Relaxed surfaces of Li2Ag8Mg5Pb5S20 (I-4)

Miller indices refer to the conventional cell with roughly a = 12.0 Å, c = 11.1 Å. A slab's termination, or an adsorbate's site, needn't be the most stable one. Unless it was free, the lattice is the bulk crystal's, which may come from another functional.

A (001) slab (16 Ag, 4 Li, 10 Mg, 10 Pb and 40 S atoms), relaxed in r2SCAN with the first 20 atoms held:
80
Lattice="11.9629 0 0 0 11.9629 0 0 0 25.5523" pbc="T T F"
S 3.547 1.223 12.759
S 10.814 3.574 12.794
S 1.149 8.389 12.794
S 8.416 10.74 12.759
Ag 1.197 2.403 12.943
S 5.981 5.981 12.871
Ag 10.766 9.56 12.943
Li 5.981 0 12.968
Pb 9.552 1.183 12.951
Pb 4.798 3.57 12.985
Ag 8.384 4.784 12.993
Pb 0 5.981 12.968
Ag 3.579 7.179 12.993
Pb 7.165 8.393 12.985
Pb 2.411 10.78 12.951
S 0 0 13.065
S 2.407 4.833 13.142
S 9.556 7.13 13.142
S 7.205 2.435 13.177
S 4.758 9.528 13.177
S 2.691 4.734 6.943
S 7.126 2.395 7.136
Pb 10.724 9.537 7.216
S 11.65 0.1 7.311
Pb 3.667 7.203 7.294
S 3.299 0.941 7.385
Ag 4.842 3.542 7.395
S 10.978 3.795 7.361
Pb 5.902 0.002 7.472
Ag 9.456 1.311 7.478
Pb 1.203 2.452 7.532
Pb 8.429 4.728 7.47
S 6.275 6.228 7.514
S 1.251 8.389 7.567
Ag 7.235 8.414 7.645
S 8.178 10.617 7.582
Ag 2.056 10.761 7.596
Li 0.571 5.812 7.692
Li 11.725 11.952 9.847
S 10.674 9.452 9.935
Mg 3.546 1.162 10.142
S 4.838 3.596 10.115
Mg 10.818 3.619 10.134
Ag 2.461 4.789 10.096
S 0.095 5.958 10.118
Mg 6.01 5.976 10.141
S 3.64 7.102 10.063
Mg 1.147 8.371 10.119
Mg 8.389 10.787 10.145
S 5.898 0.007 10.17
S 9.498 1.269 10.169
Ag 7.15 2.395 10.178
S 1.255 2.462 10.154
S 8.467 4.885 10.159
Ag 9.592 7.18 10.179
Ag 4.762 9.538 10.243
S 2.49 10.666 10.201
S 7.041 8.42 10.263
Mg 0.049 0.042 15.586
Mg 2.293 4.495 15.64
Mg 7.011 2.259 15.65
S 2.975 7.016 15.744
Mg 9.724 7.547 15.675
S 7.389 8.773 15.748
Mg 4.905 9.818 15.682
Ag 3.613 1.164 15.78
S 9.614 1.178 15.782
S 4.728 3.509 15.832
S 8.596 4.296 15.789
S 11.9 5.968 15.838
Ag 0.988 8.457 15.848
S 2.418 10.815 15.756
Ag 8.451 10.94 15.793
S 6.094 0.003 15.856
S 1.142 2.336 15.923
Ag 10.91 3.501 15.885
Li 5.829 5.792 16.049
S 10.816 9.767 15.978
S 8.158 5.955 16.881
S 4.49 7.673 16.936

A (001) slab (16 Ag, 4 Li, 10 Mg, 10 Pb and 40 S atoms), relaxed in r2SCAN with the first 40 atoms held:
80
Lattice="11.9629 0 0 0 11.9629 0 0 0 22.9929" pbc="T T F"
Li 0 0 10.194
S 5.981 0 10.234
Mg 3.588 1.168 10.195
S 9.512 1.245 10.212
Ag 7.172 2.401 10.218
S 1.245 2.451 10.175
S 4.846 3.589 10.177
Mg 10.794 3.588 10.193
Ag 2.401 4.791 10.17
S 8.374 4.846 10.21
S 0 5.981 10.153
Mg 5.981 5.981 10.194
S 3.589 7.117 10.21
Ag 9.562 7.172 10.17
Mg 1.168 8.375 10.193
S 7.117 8.374 10.177
S 10.718 9.512 10.175
Ag 4.791 9.562 10.218
S 2.451 10.718 10.212
Mg 8.375 10.794 10.195
S 3.547 1.223 12.759
S 10.814 3.574 12.794
S 1.149 8.389 12.794
S 8.416 10.74 12.759
Ag 1.197 2.403 12.943
S 5.981 5.981 12.871
Ag 10.766 9.56 12.943
Li 5.981 0 12.968
Pb 9.552 1.183 12.951
Pb 4.798 3.57 12.985
Ag 8.384 4.784 12.993
Pb 0 5.981 12.968
Ag 3.579 7.179 12.993
Pb 7.165 8.393 12.985
Pb 2.411 10.78 12.951
S 0 0 13.065
S 2.407 4.833 13.142
S 9.556 7.13 13.142
S 7.205 2.435 13.177
S 4.758 9.528 13.177
S 2.537 4.712 6.992
S 9.426 7.251 6.992
S 7.082 2.435 7.161
S 4.881 9.528 7.161
S 0 0 7.305
Ag 4.794 3.579 7.359
Ag 7.169 8.384 7.359
S 3.566 1.114 7.495
Ag 9.57 1.198 7.485
Pb 1.199 2.43 7.54
S 10.725 3.535 7.528
Pb 8.393 4.819 7.541
S 5.981 5.981 7.474
Pb 3.57 7.143 7.541
S 1.238 8.428 7.528
Pb 10.763 9.533 7.54
Ag 2.393 10.765 7.485
S 8.396 10.849 7.495
Pb 5.981 0 7.569
Li 0 5.981 7.611
Mg 0 0 15.583
Li 5.981 5.981 15.562
S 1.099 2.44 15.744
Mg 7.169 2.384 15.662
Mg 2.401 4.821 15.655
Mg 9.562 7.142 15.655
S 10.864 9.523 15.744
Mg 4.794 9.578 15.662
S 5.981 0 15.779
S 9.542 1.09 15.793
Ag 3.599 1.185 15.763
S 4.72 3.485 15.791
Ag 10.784 3.589 15.8
S 8.522 4.713 15.83
S 0 5.981 15.846
S 3.441 7.25 15.83
Ag 1.179 8.374 15.8
S 7.243 8.478 15.791
Ag 8.364 10.778 15.763
S 2.421 10.873 15.793

A (120) slab (32 Ag, 8 Li, 20 Mg, 20 Pb and 80 S atoms), relaxed in r2SCAN with the first 40 atoms held:
160
Lattice="11.0971 0 0 0 26.7498 0 0 0 25.1001" pbc="T T F"
S 11.079 5.333 12.54
S 0.041 0 12.614
Li 2.774 0 12.614
S 5.508 0 12.614
Pb 8.323 0 12.614
Mg 0.001 2.663 12.64
S 2.565 2.725 12.609
Ag 5.525 2.68 12.623
Ag 2.749 5.354 12.605
S 5.532 5.404 12.642
Pb 8.34 5.37 12.603
Mg -0.001 8 12.603
S 2.6 7.976 12.606
Ag 5.573 8.016 12.62
S 5.567 10.626 12.632
S 0.017 10.728 12.56
Ag 2.799 10.691 12.611
Pb 8.306 10.689 12.594
Mg 0 13.375 12.614
S 2.677 13.375 12.614
Li 5.549 13.375 12.614
S 8.42 13.375 12.614
Ag 2.799 16.059 12.618
S 5.567 16.124 12.597
Pb 8.306 16.061 12.634
Ag 5.573 18.734 12.609
S 8.532 18.72 12.565
Mg -0.001 18.75 12.626
S 2.6 18.774 12.623
S 5.532 21.345 12.587
Ag 2.749 21.396 12.624
Pb 8.34 21.38 12.625
S 2.565 24.025 12.619
Mg 0.001 24.086 12.589
Ag 5.525 24.07 12.606
S 8.497 24.083 12.565
S 8.497 2.667 12.663
S 8.532 8.03 12.664
S 0.017 16.022 12.669
S 11.079 21.417 12.689
S 8.83 18.596 6.704
S 2.341 8.005 7.032
S 8.598 13.448 7.025
Ag 4.508 14.349 7.008
S 2.312 18.949 7.021
Pb 7.983 26.732 7.041
S 8.575 2.662 7.127
Pb 8.013 5.376 7.106
S 8.595 8.063 7.078
Pb 7.904 10.67 7.092
S 2.539 12.985 7.064
Pb 8.114 21.328 7.07
S 2.328 23.793 7.096
S 2.571 2.825 7.152
Ag 2.618 10.505 7.208
Pb 8.323 16.054 7.17
S 5.642 16.439 7.216
Ag 2.717 0.088 7.328
Ag 2.613 5.398 7.276
S 5.19 5.408 7.349
Ag 5.292 18.922 7.349
Ag 2.497 21.375 7.301
S 8.735 23.995 7.337
S 5.234 26.626 7.315
S 5.166 10.266 7.375
Li 2.584 16.432 7.356
S 5.478 21.471 7.369
Ag 5.211 24.075 7.394
S 0.223 0.195 7.459
Li 5.085 2.662 7.46
Mg 11.061 2.767 7.544
S 0.094 5.347 7.482
Ag 5.406 7.852 7.477
S 0.112 10.686 7.496
Mg 11.082 13.287 7.527
S 0.209 15.815 7.531
Mg 10.991 8.021 7.558
Mg -0.001 18.248 7.559
Mg 0.022 24.523 7.612
Li 8.297 8.112 9.716
Pb 2.711 18.731 9.734
S 8.086 0.094 9.761
Pb 2.744 2.639 9.841
Ag 8.229 2.655 9.811
S 8.074 5.214 9.802
Pb 2.736 8.022 9.758
S 8.059 10.773 9.77
Pb 2.872 13.371 9.767
Ag 8.265 13.385 9.816
S 3.046 16.043 9.805
S 8.17 16.067 9.806
Ag 8.284 18.7 9.829
S 8.314 21.299 9.768
Pb 2.761 24.094 9.799
Mg 5.525 -0.002 9.929
Mg 5.519 5.335 9.935
Mg 5.534 10.723 9.928
S 5.543 13.384 9.932
Mg 5.601 16.031 9.851
Mg 5.602 21.409 9.919
Ag 8.371 24.077 9.915
Ag 0.035 0.043 10.04
S 5.485 2.678 10.033
Ag 11.023 5.363 9.992
Ag 11.083 10.701 10.02
S 11.027 18.736 9.99
S 11.067 2.59 10.058
S 2.925 5.331 10.131
S 11.016 8.124 10.055
S 0.005 13.278 10.052
Ag 0.08 15.975 10.081
S 5.645 18.78 10.07
S 2.849 21.432 10.073
S 5.606 24.034 10.111
S 0.015 24.189 10.055
S 2.985 26.744 10.106
S 5.626 7.97 10.154
S 2.971 10.692 10.178
Li 10.97 21.301 10.26
Mg 5.578 0.092 15.074
Mg 5.632 5.35 15.098
Li 10.645 5.49 15.115
Mg 5.614 10.65 15.081
S 3.046 10.679 15.118
Mg 5.78 15.689 15.07
Li 8.166 18.41 15.134
S 5.714 18.944 15.131
Mg 5.569 21.484 15.069
S 5.605 24.06 15.134
Ag 10.921 0.044 15.218
S 5.694 2.736 15.164
S 3.036 5.318 15.181
S 5.7 7.991 15.191
Ag 10.987 10.646 15.215
S 10.947 13.204 15.217
Pb 3.068 18.569 15.237
S 10.577 19.177 15.223
S 2.902 21.282 15.244
S 10.911 2.55 15.263
Pb 2.572 2.609 15.289
Ag 8.281 2.688 15.274
Pb 2.564 8.003 15.34
Ag 8.273 8.039 15.314
S 10.914 8.105 15.269
S 5.674 13.203 15.289
Ag 8.279 13.266 15.289
Pb 2.757 13.426 15.306
Ag 10.958 21.669 15.316
Pb 2.597 24.162 15.3
Ag 8.165 24.19 15.296
S 10.857 24.272 15.252
S 8.187 5.372 15.385
S 8.132 10.692 15.389
Ag 10.967 15.739 15.411
S 8.213 15.916 15.39
S 8.117 21.741 15.38
S 8.058 26.684 15.407
S 3.161 0.012 15.607
S 3.498 16.063 15.82
S 0.627 17.928 16.345

A (110) slab (16 Ag, 4 Li, 10 Mg, 10 Pb and 40 S atoms), relaxed in r2SCAN with the first 40 atoms held:
80
Lattice="10.1164 0 0 -4.03 9.2791 0 0 0 30.4856" pbc="T T F"
Ag 1.644 5.586 11.443
S 3.306 8.035 11.444
Mg 8.685 0.937 11.453
S -0.008 3.115 11.477
S -3.307 8.827 12.203
Pb 2.238 1.829 12.275
S 3.796 4.166 12.322
Ag 5.291 6.513 12.271
Ag 5.851 2.769 13.127
S 7.453 5.273 13.101
Mg -1.217 7.435 13.106
S 4.227 0.295 13.174
S 0.948 5.994 13.928
Pb 2.449 8.368 13.948
S 7.921 1.418 13.964
Ag -0.621 3.695 13.964
Li 0 0 14.817
S 1.575 2.401 14.817
Mg 3.043 4.64 14.817
S 4.512 6.878 14.817
Ag 3.636 0.903 15.669
S 5.12 3.258 15.705
Pb 6.7 5.58 15.685
S -1.855 7.83 15.67
Mg 7.305 1.846 16.527
S -1.413 3.995 16.46
Ag 0.209 6.47 16.506
S 1.868 8.937 16.532
S 2.309 5.141 17.311
S 9.413 0.483 17.43
Pb 0.786 2.782 17.358
Ag 3.866 7.448 17.362
S 2.86 1.233 18.156
Ag 4.469 3.733 18.19
S 6.053 6.233 18.189
Mg -2.6 8.34 18.18
Pb 5.058 0 19.046
S 6.602 2.354 19.046
Li -2.015 4.64 19.046
S -0.516 6.925 19.046
Pb 3.767 1.09 7.021
S 5.522 3.316 7.358
Ag 6.841 5.434 7.426
S -2.082 7.582 7.486
S 1.479 8.619 7.911
S -0.918 4.25 7.967
Ag 7.358 1.959 8.265
Mg 0.104 6.567 8.305
Pb 3.871 7.594 8.77
S 9.412 0.728 8.94
Ag 0.906 2.895 8.882
S 2.263 5.133 9.007
S 2.96 1.64 9.526
Mg 4.438 3.724 9.664
Ag -2.642 8.353 9.77
S 5.825 5.863 9.88
Li 1.05 9.251 10.382
Pb -1.994 4.612 10.484
S 6.493 2.261 10.715
S -0.487 7.003 10.702
S 3.108 7.696 19.733
Ag 8.696 0.981 19.868
Mg 1.595 5.595 19.915
S 0.249 3.414 20
S -3.221 8.69 20.698
S 3.746 4.205 20.79
Ag 2.255 1.816 20.855
Pb 5.318 6.449 20.892
Mg 5.868 2.815 21.346
Ag -1.238 7.296 21.501
S 4.466 0.634 21.629
S 7.234 4.937 21.718
S 7.783 1.362 22.242
S 0.94 6.34 22.373
Ag 2.398 8.513 22.37
Pb -0.381 3.801 22.603
Mg 9.843 0.155 22.803
Li 3.057 5.373 22.923
S 1.39 1.889 23.28
S 4.448 7.355 23.285

A (121) slab (24 Ag, 6 Li, 15 Mg, 15 Pb and 60 S atoms), relaxed in r2SCAN with the first 40 atoms held:
120
Lattice="10.1164 0 0 0.9867 16.2875 0 0 0 27.7218" pbc="T T F"
Pb 9.503 5.174 12.029
Pb 5.3 1.914 12.052
S 1.575 6.735 12.097
Pb 3.637 8.459 12.065
S 5.89 9.892 12.101
Pb 7.878 11.67 12.072
S 10.124 13.183 12.086
Pb 2.015 14.948 12.055
S 3.226 0.177 12.175
S 7.5 3.417 12.191
Mg 8.898 1.546 13.249
S 0.967 3.179 13.218
Mg 1.431 11.334 13.237
S 7.776 16.2 13.185
Mg 3.043 4.822 13.26
S 5.138 6.441 13.316
Mg 7.304 8.099 13.27
S 9.393 9.757 13.318
S 3.559 12.936 13.277
Mg 5.643 14.595 13.283
S 4.512 2.909 14.422
S 8.75 6.254 14.396
S 2.781 9.475 14.378
S 7.106 12.79 14.369
Ag 9.294 14.258 14.445
S 1.175 15.961 14.381
Ag 2.45 1.186 14.472
Ag 6.707 4.457 14.479
Ag 0.795 7.745 14.462
Li 5.058 10.983 14.464
S 2.291 5.713 15.637
Li 6.086 0.857 15.669
S 8.282 2.512 15.662
Ag 10.352 4.101 15.675
Ag 4.443 7.383 15.651
S 6.557 9.03 15.651
Ag 8.69 10.653 15.667
S 10.85 12.313 15.687
Ag 2.834 13.866 15.684
S 4.898 15.463 15.693
S 6.43 13.647 6.564
S 3.392 4.725 6.929
Pb 0.807 3.208 7.043
S 7.264 7.716 6.999
Pb 9.436 9.837 7.035
S 9.04 1.35 7.122
Pb 3.799 13.101 7.083
Pb 7.684 16.009 7.164
S 1.436 11.417 7.33
Pb 5.311 6.231 7.477
S 0.628 8.011 8.423
S 2.248 1.587 8.592
Mg 2.625 9.685 8.642
Mg 4.327 3.098 8.671
Mg 8.713 6.485 8.665
S 4.844 11.212 8.683
Mg 7.09 12.7 8.679
Mg 1.108 16.187 8.686
S 6.563 4.481 8.837
S 9.178 14.458 8.786
Li 8.238 2.488 9.234
S 10.125 4.53 9.265
S 4.142 7.702 9.311
S 2.743 14.366 9.328
S 5.701 1.086 9.363
Ag 2.174 5.942 9.407
S 8.47 10.762 9.433
Ag 6.431 9.118 9.47
Ag 10.787 12.393 9.597
Ag 4.791 15.766 9.585
Li 9.995 8.862 10.7
S 9.576 0.824 10.898
Ag 1.583 2.378 10.895
S 3.671 4.022 10.916
S 7.891 7.174 10.914
S 2.138 10.55 10.921
S 6.251 13.69 10.85
Ag 8.449 15.384 10.941
Ag 5.844 5.515 11.033
Ag 4.218 12.081 10.956
S 6.161 5.178 16.746
S 8.697 14.995 16.74
S 1.864 1.898 16.834
S 10.427 8.437 16.818
S 4.535 11.706 16.754
Pb 9.589 0.64 17.013
Pb 3.77 3.893 16.992
Pb 8.003 7.177 16.969
Pb 2.183 10.422 16.969
Pb 6.345 13.657 16.958
S 8.2 11.366 18.032
Mg 7.456 3.432 18.15
Mg 5.853 10.032 18.134
Mg 10.107 13.176 18.129
S 2.213 14.555 18.122
Mg 3.17 0.136 18.191
S 5.411 1.662 18.206
S 9.852 4.8 18.197
Mg 1.655 6.669 18.207
S 3.851 8.226 18.161
Ag 9.525 9.647 19.225
Ag 5.273 6.565 19.318
Ag 3.649 12.911 19.321
Ag 7.689 16.168 19.289
S 8.585 1.495 19.41
Li 0.704 2.829 19.45
S 3.32 5.115 19.445
S 7.118 8.184 19.447
S 1.472 11.368 19.407
S 5.654 14.705 19.364
Ag 3.826 2.744 19.99
Ag 8.82 6.215 20.013
Li 3.22 9.786 20.128
S 6.837 4.89 20.166
S 0.538 7.738 20.205
Ag 7.269 12.597 20.195
S 9.106 14.332 20.174
Ag 1.119 15.769 20.15
S 2.073 1.007 20.28
S 5.186 11.248 20.283
